Relaxed structures from a DFT study of anatase TiO2 with 4 Al for Ti and 4 Ta for Ti in 8 formula units; lowest arrangement found, stress-free

They can include metastable forms, forms that only their symmetry keeps from distorting, and reference structures, such as a clean host or a free molecule. Many lattices were held, and may come from another functional. Learned potentials proposed many of the starting structures, and made any amorphous part.

A crystal, started in the anatase structure (AlTaO4), loosely relaxed in PBEsol with the lattice free:
{"group": "P4_122", "cell": {"a": 5.334, "c": 9.64}, "sites": [["Al", "4a", 0, 0.2411, 0.5], ["O", "8d", 0.0034, 0.2448, 0.2959], ["O", "8d", 0.2457, 0.4978, 0.5412], ["Ta", "4b", 0.2339, 0.5, 0.75]]}

A crystal, started in the anatase structure (AlTaO4), relaxed in PBEsol with the lattice free:
{"group": "P2/c", "cell": {"a": 5.332, "b": 5.335, "c": 5.503, "beta": 118.85}, "sites": [["Al", "2f", 0.5, 0.1172, 0.75], ["O", "4g", 0.2098, 0.3696, 0.6675], ["O", "4g", 0.3001, 0.1205, 0.3415], ["Ta", "2e", 0, 0.3584, 0.25]]}

A crystal, started in the anatase structure (AlTaO4), relaxed in r2SCAN+rVV10 with the lattice free:
{"group": "P2/c", "cell": {"a": 5.319, "b": 5.325, "c": 5.468, "beta": 118.89}, "sites": [["Al", "2f", 0.5, 0.1176, 0.75], ["O", "4g", 0.2117, 0.3694, 0.6696], ["O", "4g", 0.2996, 0.1193, 0.3396], ["Ta", "2e", 0, 0.357, 0.25]]}

A crystal, started in the anatase structure (AlTaO4), relaxed in LDA with the lattice free:
{"group": "P2/c", "cell": {"a": 5.294, "b": 5.298, "c": 5.463, "beta": 118.83}, "sites": [["Al", "2f", 0.5, 0.1175, 0.75], ["O", "4g", 0.2105, 0.369, 0.6683], ["O", "4g", 0.3005, 0.12, 0.341], ["Ta", "2e", 0, 0.3582, 0.25]]}

A crystal, started in the anatase structure (AlTaO4), loosely relaxed in PBEsol with the lattice free:
{"group": "P4_322", "cell": {"a": 5.334, "c": 9.64}, "sites": [["Al", "4a", 0, 0.2411, 0.5], ["O", "8d", 0.0034, 0.2448, 0.7041], ["O", "8d", 0.2457, 0.4978, 0.4588], ["Ta", "4b", 0.2339, 0.5, 0.25]]}
